Relaxed structures from a DFT study of gaseous NbOF3; name: trifluorooxoniobium

They can include metastable forms and fragments. An ion may have rearranged or come apart. Learned potentials proposed many of the starting structures.

The neutral form of NbOF3 (3 F, 1 Nb and 1 O atoms, singlet), relaxed in ωB97X-D3(BJ):
5
pbc="F F F"
Nb 0.003 -0.012 0
O 0.422 -1.635 -0.03
F 0.068 0.636 -1.744
F 1.225 0.882 1.083
F -1.719 0.128 0.691

The cation of NbOF3 (3 F, 1 Nb and 1 O atoms, charge +1, doublet), relaxed in ωB97X-D3(BJ):
5
pbc="F F F"
Nb -0.02 0.035 0.01
O 0.319 -1.804 0.025
F 0.123 0.628 -1.673
F 1.245 0.855 0.976
F -1.666 0.286 0.662

The anion of NbOF3 (3 F, 1 Nb and 1 O atoms, charge -1, doublet), relaxed in ωB97X-D3(BJ):
5
pbc="F F F"
Nb -0.105 0.065 0.036
O -1.691 0.624 -0.37
F 1.038 1.635 -0.126
F 1.123 -1.084 -0.999
F -0.365 -1.24 1.458
